Relaxed structures: I41/amd Sn(110) on R-3m Ba2NF(10-14)

5 cells of Sn(110) on 2 of Ba2NF(10-14), with [1-10] along [1-210]; the film is strained by +0.7% and −3.6% in the plane and +1.5% along its normal. The learned potential PET-MAD placed the film on the substrate, for up to three pairs of terminations. DFT then relaxed up to 6 Å on each side of the interface, with the rest of the substrate held and the rest of the film rigid, and the same atoms of each slab alone.

The interface (Ba32F16N16Sn30), relaxed in r2SCAN+rVV10:
94
Lattice="-7.9535 0 0 -3.9768 -8.0153 0 0 0 48" pbc="T T F"
Ba -7.949 -7.504 7.333
Ba -3.972 -7.504 7.333
F -5.952 -1.676 7.521
F -1.975 -1.676 7.521
Ba -7.96 -3.869 7.56
Ba -3.983 -3.869 7.56
N -9.937 -5.81 7.682
N -5.961 -5.81 7.682
F -7.948 -7.785 10.128
F -3.972 -7.785 10.128
Ba -9.947 -5.651 10.224
Ba -5.97 -5.651 10.224
N -7.954 -3.743 10.244
N -3.977 -3.743 10.244
Ba -5.967 -1.896 10.348
Ba -1.99 -1.896 10.348
Ba -7.954 -3.739 13.047
Ba -3.977 -3.739 13.047
F -9.942 -5.858 13.127
F -5.965 -5.858 13.127
N -5.965 -1.85 13.127
N -1.988 -1.85 13.127
Ba -7.954 -7.977 13.207
Ba -3.977 -7.977 13.207
N -7.954 -7.892 15.95
N -3.977 -7.892 15.95
F -7.954 -3.885 15.95
F -3.977 -3.885 15.95
Ba -5.965 -1.766 15.869
Ba -1.988 -1.766 15.869
Ba -9.942 -6.003 16.03
Ba -5.965 -6.003 16.03
Ba -7.954 -7.808 18.692
Ba -3.977 -7.808 18.692
N -9.942 -5.919 18.773
N -5.965 -5.919 18.773
F -5.965 -1.912 18.773
F -1.988 -1.912 18.773
Ba -7.954 -4.03 18.853
Ba -3.977 -4.03 18.853
Ba -9.942 -5.835 21.515
Ba -5.965 -5.835 21.515
F -7.954 -7.954 21.595
F -3.977 -7.954 21.595
N -7.954 -3.946 21.595
N -3.977 -3.946 21.595
Ba -5.965 -2.057 21.676
Ba -1.988 -2.057 21.676
Ba -7.969 -3.904 24.3
Ba -3.968 -3.901 24.288
F -9.953 -6.069 24.366
N -1.984 -1.962 24.447
F -5.947 -6.027 24.537
N -5.958 -2.002 24.555
Ba -4.038 -0.119 24.648
Ba -7.909 -0.15 24.664
F -8.077 -4.397 26.877
F -3.86 -4.388 26.879
Ba -2.02 -2.205 27.144
Ba -5.966 -6.104 27.276
N -4.04 -0.02 27.348
Ba -5.951 -2.07 27.38
N -7.949 -0.178 27.394
Ba -9.993 -6.109 27.934
Sn -0.346 -0.404 29.501
Sn -3.583 -0.026 29.458
Sn -8.43 -3.571 30.342
Sn -3.79 -2.831 30.288
Sn -4.775 -5.572 30.565
Sn -5.88 -0.309 31.454
Sn -10.148 -5.404 32.167
Sn -6.156 -3.217 32.197
Sn -2.134 -2.058 32.471
Sn -6.24 -7.038 32.594
Sn -8.055 -5.6 34.42
Sn -4.008 -4.111 34.364
Sn -4.012 -7.348 34.46
Sn -8.001 -2.509 34.509
Sn -4.131 -0.872 34.465
Sn -9.983 -6.588 36.496
Sn -6.006 -4.985 36.496
Sn -2.029 -3.382 36.496
Sn -6.006 -1.778 36.496
Sn -2.029 -0.175 36.496
Sn -7.993 -7.402 38.638
Sn -4.016 -5.798 38.638
Sn -7.993 -4.195 38.638
Sn -4.016 -2.592 38.638
Sn -7.993 -0.989 38.638
Sn -6.006 -6.595 40.679
Sn -9.983 -4.992 40.679
Sn -6.006 -3.389 40.679
Sn -2.03 -1.786 40.679
Sn -6.006 -0.183 40.679

The strained slab of I41/amd Sn(110) alone (Sn30), relaxed in r2SCAN+rVV10:
30
Lattice="-7.9535 0 0 -3.9768 -8.0153 0 0 0 24" pbc="T T F"
Sn -3.551 -6.608 6.787
Sn -7.528 -5.005 6.786
Sn -3.552 -3.401 6.786
Sn -7.527 -1.799 6.787
Sn -3.553 -0.195 6.786
Sn -1.781 -1.944 8.749
Sn -5.758 -6.753 8.75
Sn -9.734 -5.15 8.751
Sn -5.757 -3.547 8.751
Sn -5.757 -0.341 8.752
Sn -7.786 -6.473 10.985
Sn -3.809 -4.87 10.985
Sn -7.786 -3.267 10.984
Sn -3.809 -1.664 10.985
Sn -7.786 -0.06 10.985
Sn -9.934 -6.813 13.014
Sn -5.957 -5.21 13.014
Sn -1.98 -3.607 13.014
Sn -5.957 -2.004 13.014
Sn -1.98 -0.401 13.014
Sn -7.944 -7.627 15.155
Sn -3.967 -6.023 15.155
Sn -7.944 -4.42 15.155
Sn -3.967 -2.817 15.155
Sn -7.944 -1.214 15.155
Sn -5.957 -6.82 17.197
Sn -9.934 -5.217 17.197
Sn -5.957 -3.614 17.197
Sn -1.981 -2.011 17.197
Sn -5.957 -0.408 17.197
